Relaxed surfaces of GeMg2SnAs4 (I-42m)

Miller indices refer to the conventional cell with roughly a = 5.8 Å, c = 11.9 Å. A slab's termination, or an adsorbate's site, needn't be the most stable one. Unless it was free, the lattice is the bulk crystal's, which may come from another functional.

A (102) slab (16 As, 4 Ge, 8 Mg and 4 Sn atoms), relaxed in RPBE with the first 16 atoms held:
32
Lattice="5.9909 0 0 0 17.2173 0 0 0 20.9233" pbc="T T F"
As 4.407 0.276 9.337
As 4.579 13.162 9.311
Ge 2.995 2.355 9.386
As 4.407 4.434 9.435
Mg 2.995 6.659 9.386
Sn 2.995 10.964 9.386
Mg 2.995 15.268 9.386
As 4.579 8.765 9.461
Sn 0 0.27 11.537
As 1.584 2.469 11.462
Mg 0 4.575 11.537
As 1.411 6.8 11.488
Ge 0 8.879 11.537
Mg 0 13.183 11.537
As 1.411 10.958 11.586
As 1.584 15.289 11.612
As 1.668 6.617 6.986
As 1.727 11.129 7.021
As 1.907 2.359 7.138
As 1.552 15.094 7.068
Mg 0.46 8.862 7.646
Mg 0.443 0.201 7.693
Sn 0.449 4.505 7.736
Ge 0.478 13.12 7.771
Sn 3.445 6.729 13.188
Mg 3.439 11.033 13.23
Ge 3.474 15.331 13.153
Mg 3.456 2.372 13.278
As 4.902 8.875 13.785
As 4.722 0.105 13.902
As 4.663 4.617 13.937
As 4.548 13.358 13.855

A (102) slab with H added as an adsorbate (16 As, 4 Ge, 1 H, 8 Mg and 4 Sn atoms, net moment 1 μB), relaxed in RPBE with the first 16 atoms held:
33
Lattice="5.9909 0 0 0 17.2173 0 0 0 20.9233" pbc="T T F"
As 1.668 6.617 5.736
As 1.727 11.129 5.771
As 1.552 15.094 5.818
As 1.907 2.359 5.888
Mg 0.443 0.201 6.443
Mg 0.46 8.862 6.396
Sn 0.449 4.505 6.486
Ge 0.478 13.12 6.521
As 4.407 0.276 8.087
Ge 2.995 2.355 8.136
Mg 2.995 6.659 8.136
Sn 2.995 10.964 8.136
As 4.579 13.162 8.061
Mg 2.995 15.268 8.136
As 4.407 4.434 8.185
As 4.579 8.765 8.211
As 1.572 2.473 10.233
As 1.385 6.776 10.247
Sn 5.958 0.29 10.323
Ge 0.016 8.89 10.304
As 1.533 15.321 10.327
As 1.386 10.98 10.351
Mg 5.901 13.237 10.395
Mg 5.874 4.549 10.466
Sn 3.398 6.703 11.974
Mg 3.408 2.365 12.09
Mg 3.318 10.808 12.083
Ge 2.995 15.577 12.328
As 4.09 13.32 12.387
As 4.929 8.809 12.571
As 4.706 0.144 12.698
As 4.567 4.608 12.83
H 5.023 13.528 13.579

A (102) slab with H added as an adsorbate (16 As, 4 Ge, 1 H, 8 Mg and 4 Sn atoms, net moment 1 μB), relaxed in RPBE with the first 16 atoms held:
33
Lattice="5.9909 0 0 0 17.2173 0 0 0 20.9233" pbc="T T F"
As 1.668 6.617 5.736
As 1.727 11.129 5.771
As 1.552 15.094 5.818
As 1.907 2.359 5.888
Mg 0.443 0.201 6.443
Mg 0.46 8.862 6.396
Sn 0.449 4.505 6.486
Ge 0.478 13.12 6.521
As 4.407 0.276 8.087
Ge 2.995 2.355 8.136
Mg 2.995 6.659 8.136
Sn 2.995 10.964 8.136
As 4.579 13.162 8.061
Mg 2.995 15.268 8.136
As 4.407 4.434 8.185
As 4.579 8.765 8.211
As 1.554 2.468 10.238
As 1.376 6.783 10.247
Sn 5.962 0.275 10.324
Ge 0.009 8.901 10.308
As 1.39 10.987 10.348
As 1.569 15.325 10.313
Mg 5.93 13.255 10.403
Mg 5.87 4.551 10.465
Sn 3.388 6.717 11.97
Mg 3.393 2.365 12.087
Mg 3.285 10.816 12.118
As 4.071 13.325 12.272
Ge 3.039 15.574 12.298
As 4.918 8.821 12.58
As 4.711 0.15 12.685
As 4.552 4.615 12.821
H 2.145 15.631 13.579

A (102) slab with H added as an adsorbate (16 As, 4 Ge, 1 H, 8 Mg and 4 Sn atoms, net moment 1 μB), relaxed in RPBE with the first 16 atoms held:
33
Lattice="5.9909 0 0 0 17.2173 0 0 0 20.9233" pbc="T T F"
As 1.668 6.617 5.736
As 1.727 11.129 5.771
As 1.552 15.094 5.818
As 1.907 2.359 5.888
Mg 0.443 0.201 6.443
Mg 0.46 8.862 6.396
Sn 0.449 4.505 6.486
Ge 0.478 13.12 6.521
As 4.407 0.276 8.087
Ge 2.995 2.355 8.136
Mg 2.995 6.659 8.136
Sn 2.995 10.964 8.136
As 4.579 13.162 8.061
Mg 2.995 15.268 8.136
As 4.407 4.434 8.185
As 4.579 8.765 8.211
As 1.559 2.5 10.231
As 1.398 6.832 10.219
Sn 0.023 0.28 10.285
Ge 5.965 8.883 10.327
As 1.391 10.959 10.348
Mg 5.912 4.649 10.426
Mg 5.872 13.156 10.447
As 1.553 15.262 10.357
Ge 3.423 15.291 11.929
Mg 3.391 11.007 12.023
Mg 3.297 2.111 12.126
Sn 3.03 7.005 12.334
As 4.149 4.579 12.39
As 4.895 8.897 12.57
As 4.757 0.015 12.677
As 4.438 13.331 12.73
H 2.092 7.132 13.803

A (102) slab (16 As, 4 Ge, 8 Mg and 4 Sn atoms), relaxed in RPBE with the first 16 atoms held:
32
Lattice="5.9909 0 0 0 17.2173 0 0 0 20.9233" pbc="T T F"
As 1.668 6.617 5.736
As 1.727 11.129 5.771
As 1.552 15.094 5.818
As 1.907 2.359 5.888
Mg 0.443 0.201 6.443
Mg 0.46 8.862 6.396
Sn 0.449 4.505 6.486
Ge 0.478 13.12 6.521
As 4.407 0.276 8.087
Ge 2.995 2.355 8.136
Mg 2.995 6.659 8.136
Sn 2.995 10.964 8.136
As 4.579 13.162 8.061
Mg 2.995 15.268 8.136
As 4.407 4.434 8.185
As 4.579 8.765 8.211
As 1.572 2.485 10.245
As 1.369 6.771 10.244
Sn 0.024 0.29 10.291
Ge 0.013 8.895 10.306
As 1.407 10.971 10.354
As 1.551 15.271 10.354
Mg 5.855 4.559 10.479
Mg 5.866 13.181 10.458
Ge 3.421 15.327 11.919
Sn 3.387 6.718 11.957
Mg 3.4 11.001 12.037
Mg 3.429 2.329 12.065
As 4.887 8.842 12.544
As 4.727 0.073 12.65
As 4.431 13.352 12.725
As 4.532 4.599 12.824

A (114) slab (20 As, 5 Ge, 10 Mg and 5 Sn atoms), relaxed in r2SCAN+rVV10 with the first 16 atoms held:
40
Lattice="8.2324 0 0 4.1162 10.2318 0 0 0 25.3716" pbc="T T F"
As 2.181 4.495 10.858
As 6.052 4.495 10.858
Mg 6.174 7.068 10.879
Mg 10.291 7.068 10.879
As 4.116 8.084 12.049
Sn 4.116 0.296 12.101
Ge 8.232 0.296 12.101
As 8.232 7.887 12.194
As 1.935 1.183 13.302
As 6.297 1.183 13.302
Mg 2.058 3.756 13.323
Mg 6.174 3.756 13.323
As 8.232 4.772 14.493
Sn 4.116 7.216 14.545
Ge 8.232 7.216 14.545
As 4.116 4.575 14.639
Sn 4.138 6.717 6.688
As 3.298 4.139 7.227
As 9.07 4.396 7.21
Ge 8.567 6.68 7.882
As 6.38 7.541 8.21
As 10.509 7.915 8.259
Mg 6.281 10.082 8.731
Mg 6.153 0.153 8.782
As 4.076 1.234 9.6
Ge 4.028 3.679 9.596
As 8.324 0.969 9.683
Sn 8.291 3.582 9.698
Mg 1.938 0.258 15.874
Mg 6.302 0.258 15.882
As 6.308 7.846 15.937
As 10.159 7.846 15.937
As 4.12 1.52 16.184
Mg 6.187 5.182 16.288
Mg 10.282 5.185 16.29
As 8.239 0.363 17.536
Ge 4.123 2.976 17.935
Sn 8.236 2.787 17.999
As 2.149 4.181 18.711
As 6.093 4.183 18.714

A (102) slab (20 As, 5 Ge, 10 Mg and 5 Sn atoms), relaxed in r2SCAN+rVV10:
40
Lattice="5.8212 0 0 0 16.8291 0 0 0 22.8879" pbc="T T F"
As 1.383 6.538 6.833
As 1.295 14.822 6.956
As 1.597 10.971 7.077
As 1.759 2.401 7.167
Mg 0.279 8.767 7.548
Mg 0.275 0.296 7.578
Sn 0.279 4.477 7.728
Ge 0.324 12.894 7.774
Mg 2.697 6.626 9.118
Mg 2.727 15.03 9.151
As 4.196 0.357 9.28
As 4.313 12.969 9.307
Ge 2.825 2.363 9.37
As 4.121 4.447 9.413
As 4.343 8.644 9.4
Sn 2.833 10.776 9.403
As 1.29 6.77 11.335
Sn 5.72 0.36 11.444
As 1.473 2.489 11.421
Mg 5.743 4.569 11.431
Ge 5.707 8.775 11.444
Mg 5.743 12.98 11.457
As 1.473 15.061 11.467
As 1.29 10.78 11.553
Sn 2.833 6.773 13.484
As 4.343 8.906 13.488
As 4.121 13.103 13.474
Ge 2.825 15.187 13.518
As 4.196 0.364 13.608
As 4.313 4.581 13.581
Mg 2.727 2.52 13.737
Mg 2.697 10.924 13.769
Ge 0.324 4.656 15.114
Sn 0.279 13.073 15.16
Mg 0.275 0.424 15.31
Mg 0.279 8.783 15.34
As 1.759 15.149 15.721
As 1.597 6.579 15.811
As 1.295 2.728 15.932
As 1.383 11.012 16.054

A (112) slab (32 As, 8 Ge, 16 Mg and 8 Sn atoms), relaxed in r2SCAN+rVV10 with the first 32 atoms held:
64
Lattice="7.339 0 0 0 16.4648 0 0 0 25.5115" pbc="T T F"
Sn 5.03 0 10.568
Mg 1.361 2.058 10.568
Ge 5.03 4.116 10.568
Mg 1.361 6.174 10.568
Sn 5.03 8.232 10.568
Mg 1.361 10.291 10.568
Ge 5.03 12.349 10.568
Mg 1.361 14.407 10.568
As 2.709 4.116 11.333
As 2.709 12.349 11.333
As 6.267 2.181 11.405
As 6.267 6.052 11.405
As 6.267 10.413 11.405
As 6.267 14.284 11.405
As 2.571 0 11.536
As 2.571 8.232 11.536
Ge 2.722 0 13.976
Mg 6.391 2.058 13.976
Sn 2.722 4.116 13.976
Mg 6.391 6.174 13.976
Ge 2.722 8.232 13.976
Mg 6.391 10.291 13.976
Sn 2.722 12.349 13.976
Mg 6.391 14.407 13.976
As 0.4 0 14.741
As 0.4 8.232 14.741
As 3.958 1.935 14.813
As 3.958 6.297 14.813
As 3.958 10.168 14.813
As 3.958 14.529 14.813
As 0.262 4.116 14.944
As 0.262 12.349 14.944
Sn 0.022 4.042 6.861
Sn 0.022 12.275 6.861
Ge 0.119 8.163 6.993
Ge 0.119 16.395 6.993
Mg 3.723 2.002 7.635
Mg 3.721 6.18 7.625
Mg 3.723 10.235 7.635
Mg 3.721 14.413 7.625
As 5.179 8.208 7.938
As 5.179 16.44 7.938
As 1.234 1.903 7.966
As 1.231 6.183 7.959
As 1.234 10.136 7.966
As 1.231 14.415 7.959
As 5.022 4.094 8.156
As 5.022 12.326 8.156
As 4.453 1.084 17.108
As 4.662 5.165 17.121
As 4.453 9.316 17.108
As 4.662 13.398 17.121
Sn 7.183 0.665 17.245
Sn 7.183 8.898 17.245
Ge 7.173 4.763 17.265
Ge 7.173 12.995 17.265
Mg 3.017 7.134 17.415
Mg 3.017 15.366 17.415
Mg 3.009 3.174 17.576
Mg 3.009 11.406 17.576
As 0.674 6.714 18.535
As 0.674 14.946 18.535
As 0.607 2.838 18.611
As 0.607 11.07 18.611

A (211) slab (20 As, 5 Ge, 10 Mg and 5 Sn atoms), relaxed in r2SCAN+rVV10 with the first 15 atoms held:
40
Lattice="7.339 0 0 0.4131 11.021 0 0 0 26.838" pbc="T T F"
As 3.794 1.57 11.206
Mg 1.361 2.393 11.405
As 2.872 8.586 11.68
Sn 0.413 9.484 12.041
As 1.486 4.823 12.251
Mg 6.391 5.554 12.678
As 7.352 0.914 13.028
Ge 5.03 1.624 13.314
As 6.516 7.892 13.751
Mg 4.083 8.715 13.95
As 5.181 3.887 14.225
Sn 2.722 4.785 14.587
As 3.794 0.124 14.797
Mg 1.361 0.855 15.223
As 2.735 7.237 15.574
As 3.512 2.217 7.283
As 2.547 0.028 7.792
Mg 1.753 3.993 7.946
As 1.888 6.481 8.411
Ge 0.413 0.313 8.776
As 7.29 2.587 9.12
Mg 6.86 7.046 9.085
Sn 4.771 3.145 9.465
As 6.637 9.614 9.623
Mg 4.109 10.277 10.065
As 5.043 5.641 10.373
Ge 2.687 6.335 10.67
Ge 0.406 8.001 15.789
As 1.515 3.192 16.308
Mg 6.349 3.906 16.568
As 0.47 10.251 16.767
Sn 4.889 0.027 17.179
As 6.547 6.407 17.186
Mg 4.233 7.346 17.927
Ge 3.183 3.523 17.997
As 5.173 2.367 18.395
Sn 1.181 6.916 18.848
Mg 1.956 9.715 18.764
As 4.424 9.639 19.139
As 3.071 5.297 19.518
